Relaxed structures: Ti6In2N

In Ti6In2N, every N atom was replaced by C or O. Each began in the structure of Ti6In2N, and the atoms and the lattice relaxed within its symmetry.

Ti6In2N (P4/mmm), relaxed in PBEsol (our DFT code):
{"group": "P4/mmm", "cell": {"a": 4.138, "c": 8.232}, "sites": [["In", "2h", 0.5, 0.5, 0.2512], ["N", "1a", 0, 0, 0], ["Ti", "2e", 0, 0.5, 0.5], ["Ti", "2f", 0, 0.5, 0], ["Ti", "2g", 0, 0, 0.258]]}

Ti6In2N (P4/mmm), relaxed in MS-B86bl (VASP):
{"group": "P4/mmm", "cell": {"a": 4.181, "c": 8.356}, "sites": [["In", "2h", 0.5, 0.5, 0.2509], ["N", "1a", 0, 0, 0], ["Ti", "2e", 0, 0.5, 0.5], ["Ti", "2f", 0, 0.5, 0], ["Ti", "2g", 0, 0, 0.2589]]}

Ti6In2N (P4/mmm), relaxed in LDA (CP2K):
{"group": "P4/mmm", "cell": {"a": 4.106, "c": 8.123}, "sites": [["In", "2h", 0.5, 0.5, 0.2508], ["N", "1a", 0, 0, 0], ["Ti", "2e", 0, 0.5, 0.5], ["Ti", "2f", 0, 0.5, 0], ["Ti", "2g", 0, 0, 0.2596]]}

Ti6In2C (P4/mmm), relaxed in r2SCAN (our DFT code):
{"group": "P4/mmm", "cell": {"a": 4.224, "c": 8.263}, "sites": [["C", "1a", 0, 0, 0], ["In", "2h", 0.5, 0.5, 0.2504], ["Ti", "2e", 0, 0.5, 0.5], ["Ti", "2f", 0, 0.5, 0], ["Ti", "2g", 0, 0, 0.2615]]}

Ti6In2O (P4/mmm), relaxed in r2SCAN (our DFT code):
{"group": "P4/mmm", "cell": {"a": 4.169, "c": 8.323}, "sites": [["In", "2h", 0.5, 0.5, 0.2518], ["O", "1a", 0, 0, 0], ["Ti", "2e", 0, 0.5, 0.5], ["Ti", "2f", 0, 0.5, 0], ["Ti", "2g", 0, 0, 0.2617]]}

Ti6In2O (P4/mmm), relaxed in MS-B86bl (VASP):
{"group": "P4/mmm", "cell": {"a": 4.185, "c": 8.352}, "sites": [["In", "2h", 0.5, 0.5, 0.2511], ["O", "1a", 0, 0, 0], ["Ti", "2e", 0, 0.5, 0.5], ["Ti", "2f", 0, 0.5, 0], ["Ti", "2g", 0, 0, 0.2615]]}

Ti6In2O (P4/mmm), relaxed in LDA (CP2K):
{"group": "P4/mmm", "cell": {"a": 4.109, "c": 8.08}, "sites": [["In", "2h", 0.5, 0.5, 0.2509], ["O", "1a", 0, 0, 0], ["Ti", "2e", 0, 0.5, 0.5], ["Ti", "2f", 0, 0.5, 0], ["Ti", "2g", 0, 0, 0.2635]]}
